Relaxed surfaces of TiZr4Ge3 (I4/mcm)

Miller indices refer to the conventional cell with roughly a = 10.7 Å, c = 5.4 Å. A slab's termination, or an adsorbate's site, needn't be the most stable one. Unless it was free, the lattice is the bulk crystal's, which may come from another functional.

A (101) slab (24 Ge, 8 Ti and 32 Zr atoms), relaxed in r2SCAN:
64
Lattice="7.9763 0 0 -0.8896 7.92 0 0 0 33.2822" pbc="T T F"
Zr 0.15 3.163 7.776
Ge 7.553 0.537 8.087
Ge 2.718 7.069 8.082
Zr 5.024 1.609 8.194
Ti 3.037 4.496 8.359
Zr 0.121 6.052 8.417
Ge 5.833 4.236 8.804
Zr 2.149 1.264 9.164
Zr 5.027 6.782 9.679
Ge 1.367 3.757 10.288
Zr 7.037 2.022 10.546
Ti 3.994 3.591 10.612
Ge -0.423 7.553 10.669
Zr 2.175 6.424 10.875
Ge 4.467 0.987 11.13
Zr 7.014 4.909 11.447
Zr 1.877 1.437 12.289
Ge 4.45 5.369 12.6
Zr 5.849 7.869 12.887
Ti 4.893 2.771 13.09
Ge 0.443 6.736 13.058
Zr 1.873 4.316 13.215
Ge 7.526 2.625 13.514
Zr 3.023 7.526 13.894
Zr 6.742 5.137 14.633
Ge 3.134 2.124 15
Zr 0.82 0.43 15.294
Ti 5.767 1.977 15.425
Ge 1.336 5.926 15.448
Zr 3.91 4.806 15.62
Ge 5.323 7.298 15.907
Zr 0.815 3.289 16.246
Zr 2.744 7.771 17.036
Ge 6.212 3.762 17.375
Zr -0.351 6.255 17.662
Ge 2.223 5.135 17.835
Ti 6.657 1.163 17.857
Zr 3.629 2.71 17.988
Ge 1.314 1.017 18.282
Zr 4.793 5.924 18.649
Zr 0.536 3.534 19.388
Ge 4.899 0.515 19.769
Zr 1.686 6.744 20.067
Ti 7.531 0.369 20.193
Ge 3.116 4.324 20.224
Zr 5.686 3.192 20.395
Ge 7.086 5.691 20.682
Zr 2.571 1.703 20.993
Zr 4.521 6.151 21.835
Ge -0.018 2.153 22.153
Zr 1.384 4.636 22.407
Ge 3.982 3.508 22.614
Zr 5.388 1.119 22.737
Ti -0.435 7.469 22.67
Ge 2.192 7.304 22.994
Zr 6.509 4.278 23.603
Zr 2.299 1.876 24.118
Ge 5.702 6.824 24.478
Zr 3.438 5.007 24.866
Ti 0.522 6.564 24.923
Zr 7.401 1.531 25.089
Ge 4.872 2.602 25.195
Ge 0.84 3.991 25.2
Zr 3.408 7.897 25.506

A (101) slab (24 Ge, 8 Ti and 32 Zr atoms, net moment 3.7 μB), relaxed in r2SCAN:
64
Lattice="7.9763 0 0 -0.8896 7.92 0 0 0 33.2773" pbc="T T F"
Zr 3.97 0.244 7.772
Ge 6.492 1.167 8.068
Ge -0.513 5.239 8.088
Zr 5.152 3.568 8.171
Ti 2.121 5.173 8.335
Zr 1.052 0.01 8.417
Ge 2.657 2.432 8.821
Zr 5.184 6.446 9.166
Zr 0.023 2.966 9.666
Ge 2.623 6.923 10.299
Zr 4.973 1.497 10.531
Ge 7.506 0.377 10.674
Ti 3.093 4.335 10.651
Zr 0.054 5.841 10.876
Ge 5.735 4.164 11.126
Zr 2.098 1.192 11.446
Zr 4.975 6.692 12.29
Ge 1.338 3.695 12.604
Zr 6.994 2.026 12.888
Ti 3.974 3.552 13.05
Ge -0.455 7.522 13.058
Zr 2.11 6.381 13.216
Ge 4.428 0.957 13.521
Zr 7.016 4.871 13.897
Zr 1.846 1.443 14.632
Ge 4.43 5.349 14.997
Zr 5.858 7.839 15.29
Ge 0.448 6.724 15.447
Ti 4.884 2.752 15.467
Zr 1.854 4.295 15.615
Ge 7.519 2.612 15.902
Zr 3.013 7.525 16.241
Zr 6.743 5.128 17.036
Ge 3.126 2.121 17.376
Zr 0.814 0.439 17.662
Ti 5.761 1.981 17.811
Ge 1.331 5.93 17.831
Zr 3.898 4.814 17.988
Ge 5.325 7.305 18.28
Zr 0.822 3.29 18.645
Zr 2.74 7.782 19.381
Ge 6.217 3.777 19.756
Zr -0.33 6.272 20.061
Ti 6.671 1.181 20.227
Ge 2.234 5.132 20.219
Zr 3.651 2.707 20.389
Ge 1.33 1.038 20.674
Zr 4.78 5.962 20.987
Zr 0.571 3.542 21.832
Ge 4.91 0.569 22.151
Zr 1.725 6.813 22.401
Ti 7.552 0.398 22.626
Ge 3.139 4.357 22.604
Zr 5.672 3.236 22.746
Ge 7.133 5.731 22.979
Zr 2.646 1.767 23.611
Zr 4.572 6.208 24.112
Ge 0.012 2.301 24.456
Zr 1.617 4.723 24.861
Ti -0.342 7.48 24.942
Zr 5.493 1.166 25.106
Ge 4.153 3.566 25.209
Ge 2.292 7.414 25.19
Zr 6.675 4.49 25.506

A (211) slab (24 Ge, 8 Ti and 32 Zr atoms, net moment 3.4 μB), relaxed in r2SCAN:
64
Lattice="7.9698 0 0 -2.6735 10.646 0 0 0 28.8055" pbc="T T F"
Zr 3.745 2.31 7.798
Zr -1.768 7.292 7.849
Ge 5.679 4.363 7.955
Zr 3.007 5.483 8.032
Ti 0.387 9.77 8.38
Ge -2.246 10.109 8.576
Ge 0.889 7.293 8.947
Zr 7.125 2.103 9.005
Zr 3.448 8.582 9.031
Ge 1.667 3.471 9.305
Ge 4.84 0.621 9.732
Ge 4.832 6.198 9.934
Ti 2.189 0.857 10.02
Zr -0.555 5.094 10.176
Zr 4.313 3.507 10.402
Zr -1.427 8.297 10.631
Zr 2.261 5.867 11.059
Zr 7.165 0.102 11.273
Zr 1.407 9.1 11.385
Ge 3.974 7.99 11.717
Ti 1.292 2.65 11.769
Ge 6.648 3.033 12.036
Ge 1.77 0.139 12.548
Zr 4.328 1.392 12.6
Zr 5.361 5.726 12.646
Ge -0.022 6.967 12.733
Ge 3.037 4.115 13.185
Ti 0.399 4.466 13.53
Ge 3.074 9.782 13.51
Zr 5.642 8.688 13.858
Zr 2.56 7.048 13.961
Zr 7.407 1.291 14.192
Zr 0.514 9.4 14.613
Zr 5.362 3.643 14.845
Zr 2.28 2.003 14.947
Ge 4.848 0.909 15.296
Ti -0.447 6.225 15.275
Ge 4.885 6.576 15.62
Ge -0.026 3.724 16.072
Zr 2.56 4.965 16.159
Zr 3.593 9.299 16.205
Ge -1.818 10.552 16.257
Ge 1.274 7.658 16.77
Ti -1.34 8.041 17.037
Ge 3.948 2.701 17.089
Zr 6.515 1.591 17.421
Zr 0.756 10.589 17.533
Zr 5.661 4.824 17.747
Zr 1.379 2.394 18.174
Zr 3.609 7.184 18.403
Zr 0.506 5.597 18.63
Ti -2.237 9.834 18.786
Ge 3.09 4.493 18.872
Ge 3.082 10.07 19.073
Ge -1.716 7.22 19.501
Zr 4.474 2.109 19.774
Zr 0.796 8.588 19.8
Ge 7.033 3.398 19.859
Ge 2.198 0.582 20.229
Ti 7.535 0.921 20.426
Zr 4.915 5.208 20.773
Ge 2.242 6.328 20.851
Zr 1.72 3.399 20.956
Zr 4.177 8.381 21.007

A (110) slab (24 Ge, 8 Ti and 32 Zr atoms), relaxed in r2SCAN with the first 22 atoms held:
64
Lattice="7.9698 0 0 -3.5638 10.0463 0 0 0 28.5318" pbc="T T F"
Zr 0.065 2.848 12.002
Zr 5.236 4.683 12.003
Zr -1.717 7.871 12.002
Zr 3.454 9.706 12.003
Ge 1.361 0.479 13.513
Ge 5.72 2.025 13.509
Ti 3.087 2.531 13.51
Ti 2.211 4.997 13.512
Ge -0.421 5.503 13.513
Ge 3.938 7.049 13.509
Ti 1.306 7.554 13.51
Ti 0.429 10.02 13.512
Zr 0.062 2.845 15.019
Zr 5.234 4.68 15.02
Zr -1.719 7.868 15.019
Zr 3.452 9.703 15.02
Ge 2.648 3.762 15.841
Ge 0.866 8.785 15.841
Zr 2.121 0.747 16.248
Zr 4.961 1.756 16.246
Zr 0.339 5.771 16.248
Zr 3.18 6.779 16.246
Zr 0.887 0.307 7.543
Zr 6.171 2.174 7.547
Zr -0.895 5.33 7.543
Zr 4.389 7.197 7.547
Ge 3.531 1.265 8.186
Ge 1.749 6.288 8.186
Zr 1.201 3.252 8.748
Zr -0.581 8.275 8.748
Zr 4.102 4.292 8.752
Zr 2.32 9.315 8.752
Ge -0.443 1.256 9.771
Ge 6.634 3.763 9.77
Ge -2.225 6.279 9.771
Ge 4.852 8.786 9.77
Zr 2.127 0.752 10.758
Zr 4.956 1.756 10.756
Zr 0.346 5.775 10.758
Zr 3.174 6.779 10.756
Ge 2.648 3.766 11.179
Ge 0.866 8.79 11.179
Ge 7.525 1.251 17.334
Ge -1.335 3.763 17.334
Ge 5.743 6.274 17.334
Ge -3.117 8.787 17.334
Zr 1.24 3.258 18.232
Zr 4.061 4.26 18.231
Zr -0.542 8.281 18.232
Zr 2.28 9.283 18.231
Ge 3.539 1.258 18.641
Ge 1.757 6.282 18.641
Zr 0.988 0.347 19.709
Zr 6.094 2.159 19.708
Zr -0.794 5.371 19.709
Zr 4.312 7.182 19.708
Ti 3.066 2.588 20.792
Ti 2.231 4.95 20.794
Ti 1.284 7.611 20.792
Ti 0.449 9.973 20.794
Ge 0.487 3.009 20.901
Ge 4.805 4.538 20.9
Ge -1.295 8.032 20.901
Ge 3.024 9.561 20.9

A (411) slab (36 Ge, 12 Ti and 48 Zr atoms, net moment 1.9 μB), relaxed in r2SCAN:
96
Lattice="10.9766 0 0 -1.2693 11.8203 0 0 0 27.929" pbc="T T F"
Ge 2.857 6.704 7.47
Zr 7.753 8.41 7.628
Ge -0.592 9.367 7.735
Ti 3.368 0.796 7.791
Zr 5.512 5.533 8.005
Zr 10.038 3.827 8.13
Zr 5.121 11.16 8.07
Ge 0.987 1.732 8.216
Zr 2.585 4.146 8.243
Ge 7.994 1.737 8.298
Zr 8.545 11.439 8.296
Ge 4.9 8.272 8.414
Zr 2.261 9.281 8.391
Ge 8.397 6.014 8.712
Zr 0.306 6.712 8.661
Ti 5.401 2.304 8.866
Ge 6.807 9.722 9.821
Zr 0.314 11.213 9.826
Ti 7.371 3.763 9.925
Ge 4.535 0.147 10.029
Zr 3.158 6.732 10.3
Zr 9.35 8.483 10.259
Zr 10.24 2.046 10.426
Ge 4.839 4.401 10.419
Ge 0.953 4.602 10.521
Zr 6.476 7.013 10.523
Zr 2.68 2.275 10.6
Zr 7.44 0.443 10.773
Ti 9.375 5.191 11.049
Ge 1.31 8.781 10.992
Zr 4.297 9.544 11.066
Ge 8.729 11.113 11.063
Ge 0.981 0.696 12.228
Zr 5.433 2.203 12.164
Ti 0.317 6.599 12.191
Ge 8.374 3.038 12.307
Zr 2.252 11.298 12.571
Zr 3.177 4.842 12.691
Ge 8.743 7.203 12.723
Zr 7.045 9.527 12.669
Zr 6.523 5.099 12.916
Ge 4.835 7.417 12.861
Zr -0.558 9.806 12.897
Zr 0.412 3.323 13.037
Ge 2.917 2.105 13.388
Ti 2.286 8.05 13.39
Ge 5.194 11.594 13.365
Zr 9.422 0.614 13.472
Ge 4.849 3.533 14.541
Zr 9.321 5.024 14.457
Ti 4.21 9.408 14.539
Ge 1.303 5.864 14.564
Zr 7.354 2.315 14.892
Zr 1.243 0.539 15.013
Zr 7.055 7.653 15.032
Ge 1.662 10.041 15.068
Zr 4.589 0.796 15.238
Ge 8.73 10.255 15.206
Zr -0.548 7.931 15.26
Zr 4.245 6.16 15.358
Ge 10.369 2.6 15.622
Ge 6.785 4.942 15.701
Ti 6.18 10.859 15.738
Zr 2.333 3.435 15.765
Ti 9.367 0.447 16.88
Ge 8.745 6.345 16.866
Zr 2.2 7.915 16.863
Ge 5.187 8.677 16.937
Zr 0.326 5.195 17.156
Zr 5.086 3.363 17.329
Ge 6.813 1.036 17.408
Zr 0.021 10.445 17.406
Ge 2.927 1.237 17.51
Zr 8.503 3.592 17.504
Zr 3.338 10.727 17.629
Zr 8.123 8.976 17.67
Ge 3.231 5.491 17.9
Ti 0.395 1.875 18.004
Zr 6.183 6.246 18.103
Ge -0.31 7.737 18.108
Ti 2.365 3.334 19.064
Ge 9.076 11.444 19.217
Zr 6.191 10.746 19.268
Zr 4.236 8.177 19.538
Ge 1.597 9.186 19.515
Ge -0.228 3.901 19.631
Zr 8.928 6.02 19.633
Zr 5.181 1.492 19.686
Ge 6.779 3.906 19.713
Zr 8.705 1.811 19.799
Zr 2.254 0.105 19.924
Zr 1.376 6.298 19.859
Ti 4.399 4.842 20.138
Ge 7.088 8.092 20.194
Zr 9.72 9.048 20.301
Ge 3.64 10.754 20.459

A (321) slab (24 Ge, 8 Ti and 32 Zr atoms, net moment 7.7 μB), relaxed in r2SCAN:
64
Lattice="7.9698 0 0 3.5157 14.6347 0 0 0 24.1615" pbc="T T F"
Ge 3.886 13.731 7.508
Ge 3.66 1.639 7.663
Zr 5.947 3.15 7.788
Zr 4.311 8.726 7.809
Zr 10.293 11.429 7.806
Ge 4.831 5.812 7.881
Ti 2.211 6.291 7.854
Zr 9.385 14.617 8.21
Zr 7.447 10.449 8.351
Zr 0.947 1.544 8.538
Ge 4.888 11.452 8.644
Ge 8.43 4.409 8.68
Zr 7.143 7.163 8.678
Zr 6.54 13.72 8.717
Ge 9.66 8.595 8.823
Ti 3.112 4.041 8.915
Ge 8.83 12.219 10.023
Ge 5.73 9.241 10.117
Ti 4.012 1.949 10.243
Zr 4.039 7.029 10.314
Zr 3.461 13.376 10.306
Ge 6.657 1.523 10.402
Zr 6.094 4.531 10.356
Zr 3.186 10.252 10.694
Zr 9.177 6.141 10.819
Ge 2.263 0.18 11.211
Zr 6.243 11.787 11.185
Zr 0.998 2.947 11.27
Zr 8.293 9.354 11.269
Ge 6.616 7.11 11.425
Ge 3.545 4.194 11.546
Ti 8.426 14.401 11.473
Ge 2.644 7.838 12.615
Ge 7.543 4.921 12.736
Ti 9.249 12.265 12.689
Zr 5.866 2.677 12.892
Zr 5.191 9.084 12.892
Zr 7.915 0.244 12.977
Ge 3.926 11.852 12.95
Zr 4.982 5.891 13.343
Zr 3.003 1.78 13.467
Zr 2.15 5.002 13.847
Zr 8.065 7.501 13.806
Ge 7.502 10.509 13.759
Ti 10.147 10.082 13.919
Zr 6.244 13.29 13.855
Ge 8.429 2.791 14.045
Ge 8.845 14.447 14.138
Ti 3.078 7.991 15.247
Ge 4.499 3.436 15.338
Zr 3.165 12.946 15.445
Ge 1.301 0.579 15.518
Zr 7.016 4.868 15.484
Ge 5.729 7.622 15.481
Zr 5.242 10.487 15.624
Zr 6.712 1.583 15.811
Zr 8.289 12.05 15.952
Ti 3.978 5.74 16.308
Ge 9.328 6.219 16.28
Zr 3.866 0.603 16.355
Zr 1.879 3.306 16.352
Zr 8.211 8.881 16.373
Ge 2.529 10.393 16.499
Ge 5.819 12.935 16.653

A (301) slab (24 Ge, 8 Ti and 32 Zr atoms, net moment 0.1 μB), relaxed in r2SCAN with the first 24 atoms held:
64
Lattice="10.6277 0 0 -5.3207 9.6008 0 0 0 26.5205" pbc="T T F"
Zr 6.196 4.659 11.341
Zr 2.323 1.253 11.649
Zr -3.002 7.672 11.623
Ti 0.003 9.244 11.621
Ge 5.317 9.265 11.633
Zr 0.875 4.274 11.919
Ge 1.65 7.242 12.268
Ge 3.676 3.906 12.474
Zr 4.45 6.875 12.822
Zr 8.324 0.294 13.092
Ge 0.009 1.883 13.108
Ti 5.323 1.904 13.12
Zr 8.328 3.476 13.118
Zr -0.871 6.489 13.4
Ge -1.63 9.468 13.734
Ge 6.955 6.119 13.957
Zr -4.432 9.098 14.291
Zr 2.317 2.51 14.574
Ge 0.009 4.103 14.583
Ti 5.323 4.083 14.571
Zr 2.322 5.692 14.599
Zr 0.874 8.713 14.869
Ge 6.97 2.08 15.218
Ge 3.675 8.345 15.424
Zr 4.152 7.517 7.682
Ge 8.981 0.677 8.01
Ge 1.61 6.913 8.185
Zr 6.216 0.024 8.483
Ge 5.393 4.873 8.472
Zr 7.534 3.161 8.705
Zr -2.868 6.516 8.747
Ti 0.054 4.765 8.801
Zr -4.399 9.538 9.012
Ge 1.658 2.862 9.477
Ge -1.671 9.09 9.555
Zr 4.501 2.376 9.735
Zr 3.052 5.328 9.982
Ge 5.355 7.024 10.106
Ti -0.026 6.99 10.205
Zr 2.986 8.606 10.256
Zr -0.868 2.074 10.46
Ge -1.665 5.003 10.784
Ge 6.949 1.68 11.002
Zr -0.859 1.652 15.795
Zr -2.347 4.716 16.024
Ge 0.027 6.351 16.075
Ti 5.308 6.356 16.05
Zr -2.25 7.946 16.069
Zr 4.502 1.302 16.347
Ge 3.646 4.252 16.631
Ge 1.715 0.925 16.799
Zr 0.844 3.899 17.172
Ti 5.383 8.598 17.439
Zr 2.412 6.826 17.499
Zr 7.553 0.664 17.659
Ge 0.05 8.489 17.776
Zr 6.142 3.701 17.879
Ge 6.992 6.546 18.111
Ge -1.686 3.111 18.267
Zr -1.041 5.937 18.571
Ti 0.187 1.374 18.83
Zr 2.975 2.643 18.837
Zr -2.486 9.163 18.914
Ge 5.262 1.304 19.09

A (100) slab (24 Ge, 8 Ti and 32 Zr atoms), relaxed in r2SCAN:
64
Lattice="10.6597 0 0 5.3271 10.6279 0 0 0 24.9425" pbc="T T F"
Zr 2.666 0.884 7.568
Zr 7.996 0.884 7.568
Zr 5.329 9.74 7.563
Zr 10.659 9.74 7.563
Ge 2.666 3.501 8.253
Ge 7.995 3.501 8.253
Ge 5.329 7.115 8.251
Ge 10.659 7.115 8.251
Zr 5.33 2.377 8.842
Zr 10.66 2.377 8.842
Zr 7.994 8.257 8.849
Zr 13.324 8.257 8.849
Ti 3.972 5.32 9.738
Ti 6.686 5.322 9.737
Ti 9.301 5.32 9.738
Ti 12.016 5.322 9.737
Ge 1.333 0 9.81
Ge 4 -0.001 9.81
Ge 6.663 0 9.81
Ge 9.33 -0.001 9.81
Zr 2.666 2.268 10.77
Zr 7.996 2.268 10.77
Zr 5.33 8.347 10.754
Zr 10.66 8.347 10.754
Ge 5.33 3.677 11.371
Ge 10.66 3.677 11.371
Ge 7.993 6.963 11.399
Ge 13.322 6.963 11.399
Zr 5.33 0.854 12.131
Zr 10.66 0.854 12.131
Zr 7.993 9.789 12.138
Zr 13.323 9.789 12.138
Zr 2.662 4.465 12.811
Zr 7.992 4.465 12.811
Zr 5.327 6.159 12.804
Zr 10.656 6.159 12.804
Ge 5.327 8.984 13.543
Ge 10.657 8.984 13.543
Ge 2.663 1.642 13.571
Ge 7.993 1.642 13.571
Zr 5.326 3.052 14.172
Zr 10.656 3.052 14.172
Zr 7.99 7.601 14.189
Zr 13.319 7.601 14.189
Ge 3.993 5.32 15.133
Ge 6.66 5.32 15.133
Ge 9.323 5.32 15.133
Ge 11.99 5.32 15.133
Ti 4.021 -0.001 15.204
Ti 9.351 -0.001 15.204
Ti 6.634 10.626 15.206
Ti 11.964 10.626 15.206
Zr 2.662 2.943 16.1
Zr 7.992 2.943 16.1
Zr 5.326 7.69 16.094
Zr 10.656 7.69 16.094
Ge 5.327 1.818 16.689
Ge 10.657 1.818 16.689
Ge 7.99 8.832 16.692
Ge 13.32 8.832 16.692
Zr 5.326 4.436 17.375
Zr 10.656 4.436 17.375
Zr 7.991 6.207 17.38
Zr 13.321 6.207 17.38
